Relaxed structures: Fm-3m Ir(111) on Fm-3m PbTe(100)

10 cells of Ir(111) on 3 of PbTe(100), with [1-21] along [011]; the film is strained by +1.9% and −2.0% in the plane and +0.1% along its normal. The learned potential PET-MAD placed the film on the substrate, for up to three pairs of terminations. DFT then relaxed up to 6 Å on each side of the interface, with the rest of the substrate held and the rest of the film rigid, and the same atoms of each slab alone.

The interface (Ir60Pb21Te21), relaxed in r2SCAN+rVV10:
102
Lattice="4.6017 0 0 0 13.8051 0 0 0 46.08" pbc="T T F"
Te 2.296 2.303 6.604
Te 2.296 6.905 6.604
Te 2.296 11.506 6.604
Pb 4.596 0.011 6.754
Pb 4.596 4.613 6.754
Pb 4.596 9.214 6.754
Pb 2.304 2.302 9.726
Pb 2.304 6.903 9.726
Pb 2.304 11.505 9.726
Te 0 4.597 9.826
Te 0 9.199 9.826
Te 0 13.801 9.826
Pb 0 0 13.119
Te 2.301 2.301 13.119
Pb 0 4.602 13.119
Te 2.301 6.902 13.119
Pb 0 9.203 13.119
Te 2.301 11.504 13.119
Te 0 0 16.373
Pb 2.301 2.301 16.373
Te 0 4.602 16.373
Pb 2.301 6.902 16.373
Te 0 9.203 16.373
Pb 2.301 11.504 16.373
Pb 0 0 19.627
Te 2.301 2.301 19.627
Pb 0 4.602 19.627
Te 2.301 6.902 19.627
Pb 0 9.203 19.627
Te 2.301 11.504 19.627
Pb 2.327 2.281 22.723
Te 4.601 4.561 22.745
Pb 2.324 6.884 22.727
Te 4.599 9.167 22.725
Pb 2.325 11.483 22.725
Te 0.006 13.774 22.762
Pb 2.366 8.811 25.925
Pb 2.193 4.335 25.982
Pb 2.196 13.276 25.982
Te 4.556 6.592 26.151
Te 4.545 11.025 26.152
Te 4.4 1.908 26.317
Ir 1.113 7.421 28.441
Ir 1.111 10.159 28.437
Ir 3.439 0.489 28.458
Ir 3.439 3.288 28.453
Ir 3.418 6.004 28.48
Ir 3.416 11.576 28.485
Ir 1.157 1.887 28.567
Ir 1.125 4.638 28.56
Ir 3.403 8.789 28.578
Ir 1.123 12.94 28.553
Ir 0.379 0.51 30.729
Ir 2.686 1.886 30.709
Ir 0.378 3.26 30.731
Ir 2.686 4.642 30.682
Ir 0.374 6.032 30.708
Ir 2.665 7.399 30.691
Ir 0.375 8.788 30.699
Ir 2.665 10.175 30.688
Ir 0.374 11.544 30.706
Ir 2.685 12.937 30.682
Ir 1.929 0.505 32.909
Ir 4.234 1.885 32.93
Ir 1.929 3.265 32.908
Ir 4.228 4.65 32.901
Ir 1.929 6.032 32.903
Ir 4.227 7.414 32.911
Ir 1.929 8.787 32.911
Ir 4.227 10.163 32.91
Ir 1.93 11.544 32.901
Ir 4.229 12.924 32.9
Ir 3.469 0.505 35.128
Ir 1.168 1.886 35.128
Ir 3.469 3.266 35.128
Ir 1.168 4.647 35.128
Ir 3.469 6.027 35.128
Ir 1.168 7.408 35.128
Ir 3.469 8.788 35.128
Ir 1.168 10.169 35.128
Ir 3.469 11.549 35.128
Ir 1.168 12.93 35.128
Ir 0.421 0.504 37.327
Ir 2.721 1.884 37.327
Ir 0.421 3.265 37.327
Ir 2.721 4.645 37.327
Ir 0.421 6.026 37.327
Ir 2.721 7.406 37.327
Ir 0.421 8.787 37.327
Ir 2.721 10.167 37.327
Ir 0.421 11.548 37.327
Ir 2.721 12.928 37.327
Ir 1.971 0.501 39.489
Ir 4.272 1.882 39.489
Ir 1.971 3.262 39.489
Ir 4.272 4.643 39.489
Ir 1.971 6.023 39.489
Ir 4.272 7.404 39.489
Ir 1.971 8.784 39.489
Ir 4.272 10.165 39.489
Ir 1.971 11.545 39.489
Ir 4.272 12.926 39.489

The strained slab of Fm-3m Ir(111) alone (Ir60), relaxed in r2SCAN+rVV10:
60
Lattice="4.6017 0 0 0 13.8051 0 0 0 24" pbc="T T F"
Ir 3.426 0.49 6.524
Ir 1.126 1.87 6.524
Ir 3.426 3.251 6.524
Ir 1.126 4.631 6.524
Ir 3.426 6.012 6.524
Ir 1.126 7.392 6.524
Ir 3.426 8.773 6.524
Ir 1.126 10.153 6.524
Ir 3.426 11.534 6.524
Ir 1.126 12.914 6.524
Ir 0.388 0.49 8.692
Ir 2.689 1.87 8.692
Ir 0.388 3.251 8.692
Ir 2.689 4.631 8.692
Ir 0.388 6.012 8.692
Ir 2.689 7.392 8.692
Ir 0.388 8.773 8.692
Ir 2.689 10.153 8.692
Ir 0.388 11.534 8.692
Ir 2.689 12.914 8.692
Ir 1.936 0.49 10.896
Ir 4.237 1.87 10.896
Ir 1.936 3.251 10.896
Ir 4.237 4.631 10.896
Ir 1.936 6.012 10.896
Ir 4.237 7.392 10.896
Ir 1.936 8.773 10.896
Ir 4.237 10.153 10.896
Ir 1.936 11.534 10.896
Ir 4.237 12.914 10.896
Ir 3.477 0.491 13.118
Ir 1.176 1.872 13.118
Ir 3.477 3.252 13.118
Ir 1.176 4.633 13.118
Ir 3.477 6.013 13.118
Ir 1.176 7.394 13.118
Ir 3.477 8.774 13.118
Ir 1.176 10.155 13.118
Ir 3.477 11.535 13.118
Ir 1.176 12.916 13.118
Ir 0.428 0.49 15.317
Ir 2.729 1.87 15.317
Ir 0.428 3.251 15.317
Ir 2.729 4.631 15.317
Ir 0.428 6.012 15.317
Ir 2.729 7.392 15.317
Ir 0.428 8.773 15.317
Ir 2.729 10.153 15.317
Ir 0.428 11.534 15.317
Ir 2.729 12.914 15.317
Ir 1.979 0.487 17.479
Ir 4.279 1.868 17.479
Ir 1.979 3.248 17.479
Ir 4.279 4.629 17.479
Ir 1.979 6.009 17.479
Ir 4.279 7.39 17.479
Ir 1.979 8.77 17.479
Ir 4.279 10.151 17.479
Ir 1.979 11.531 17.479
Ir 4.279 12.912 17.479
